Relaxed crystal structures

S2I2O11 (P21/c), relaxed in r2SCAN+rVV10:
{"group": "P2_1/c", "cell": {"a": 9.13, "b": 10.251, "c": 8.742, "beta": 94.48}, "sites": [["S", "4e", 0.1884, 0.1471, 0.2199], ["S", "4e", 0.3051, 0.0948, 0.7215], ["I", "4e", 0.111, 0.6686, 0.8827], ["I", "4e", 0.4187, 0.7149, 0.3822], ["O", "4e", 0.0781, 0.6669, 0.6832], ["O", "4e", 0.0838, 0.1984, 0.096], ["O", "4e", 0.1185, 0.0812, 0.3407], ["O", "4e", 0.1759, 0.027, 0.662], ["O", "4e", 0.2086, 0.6648, 0.4011], ["O", "4e", 0.2525, 0.2227, 0.8121], ["O", "4e", 0.3103, 0.0846, 0.1575], ["O", "4e", 0.3243, 0.6181, 0.8933], ["O", "4e", 0.3878, 0.1464, 0.5947], ["O", "4e", 0.3979, 0.0325, 0.8418], ["O", "4e", 0.4181, 0.7102, 0.1812]]}

Zr(SO4)2 (Pnma), relaxed in r2SCAN+rVV10:
{"group": "Pnma", "cell": {"a": 8.576, "b": 5.448, "c": 10.912}, "sites": [["Zr", "4c", 0.2449, 0.25, 0.1059], ["S", "4c", 0.148, 0.25, 0.4084], ["S", "4c", 0.5009, 0.25, 0.6561], ["O", "4c", 0.0682, 0.25, 0.9685], ["O", "4c", 0.113, 0.25, 0.747], ["O", "4c", 0.265, 0.25, 0.3097], ["O", "4c", 0.4892, 0.25, 0.1439], ["O", "8d", 0.1036, 0.5326, 0.1648], ["O", "8d", 0.1671, 0.0288, 0.4839]]}

MgS2O7 (P-1), relaxed in r2SCAN+rVV10:
{"group": "P-1", "cell": {"a": 4.866, "b": 6.994, "c": 8.093, "alpha": 92.95, "beta": 94.57, "gamma": 107.55}, "sites": [["Mg", "1a", 0, 0, 0], ["Mg", "1h", 0.5, 0.5, 0.5], ["S", "2i", 0.0254, 0.6534, 0.2715], ["S", "2i", 0.3619, 0.7438, 0.8155], ["O", "2i", 0.0985, 0.8258, 0.1754], ["O", "2i", 0.1275, 0.3241, 0.5863], ["O", "2i", 0.1439, 0.8451, 0.8202], ["O", "2i", 0.2067, 0.513, 0.8611], ["O", "2i", 0.2646, 0.5747, 0.3067], ["O", "2i", 0.4095, 0.193, 0.05], ["O", "2i", 0.4559, 0.7295, 0.6514]]}

TeSO4 (Cc), relaxed in r2SCAN+rVV10:
{"group": "Cc", "cell": {"a": 7.668, "b": 12.148, "c": 4.322, "beta": 120.56}, "sites": [["Te", "4a", 0, 0.1142, 0], ["S", "4a", 0.0205, 0.3763, 0.2684], ["O", "4a", -0.0079, 0.2555, 0.3313], ["O", "4a", 0.2034, 0.3671, 0.1777], ["O", "4a", 0.3512, 0.0934, 0.3996], ["O", "4a", 0.4767, 0.4503, 0.8796]]}

Mg2O(SO4) (C2/m), relaxed in r2SCAN+rVV10:
{"group": "C2/m", "cell": {"a": 9.563, "b": 6.283, "c": 7.716, "beta": 121.3}, "sites": [["Mg", "4e", 0.25, 0.25, 0], ["Mg", "4i", 0.069, 0, 0.2113], ["S", "4i", 0.3876, 0, 0.7025], ["O", "4i", 0.1567, 0, 0.0379], ["O", "4i", 0.2693, 0, 0.4855], ["O", "4i", 0.3034, 0, 0.8189], ["O", "8j", -0.0057, 0.3085, 0.7581]]}

Na6O(SO4)2 (Fm-3m), relaxed in r2SCAN+rVV10:
{"group": "Fm-3m", "cell": {"a": 9.576}, "sites": [["Na", "24e", 0.2371, 0, 0], ["S", "8c", 0.25, 0.25, 0.25], ["O", "4a", 0, 0, 0], ["O", "32f", 0.3394, 0.3394, 0.3394]]}

KS2O3 (Cc), relaxed in r2SCAN+rVV10:
{"group": "Cc", "cell": {"a": 21.997, "b": 7.817, "c": 10.024, "beta": 102.94}, "sites": [["K", "4a", 0, 0.0756, 0], ["K", "4a", 0.1581, 0.416, 0.0718], ["K", "4a", 0.2059, 0.116, 0.6757], ["K", "4a", 0.2912, 0.3464, 0.3909], ["S", "4a", 0.008, 0.4457, 0.1759], ["S", "4a", 0.0302, 0.3034, 0.3467], ["S", "4a", 0.0543, 0.3137, 0.7382], ["S", "4a", 0.1184, 0.1889, 0.3452], ["S", "4a", 0.2728, 0.1717, 0.0072], ["S", "4a", 0.3638, 0.3694, 0.7181], ["S", "4a", 0.37, 0.2122, 0.0269], ["S", "4a", 0.3791, 0.1376, 0.8398], ["O", "4a", 0.0105, 0.1895, 0.6634], ["O", "4a", 0.0612, 0.3087, 0.8858], ["O", "4a", 0.1133, 0.3236, 0.6954], ["O", "4a", 0.117, 0.0483, 0.4395], ["O", "4a", 0.1172, 0.1392, 0.2042], ["O", "4a", 0.1669, 0.3166, 0.3967], ["O", "4a", 0.2405, 0.3051, 0.9161], ["O", "4a", 0.2593, -0.0004, 0.9521], ["O", "4a", 0.2651, 0.1902, 0.1478], ["O", "4a", 0.2961, 0.3898, 0.6704], ["O", "4a", 0.3921, 0.5071, 0.8085], ["O", "4a", 0.3945, 0.326, 0.608]]}
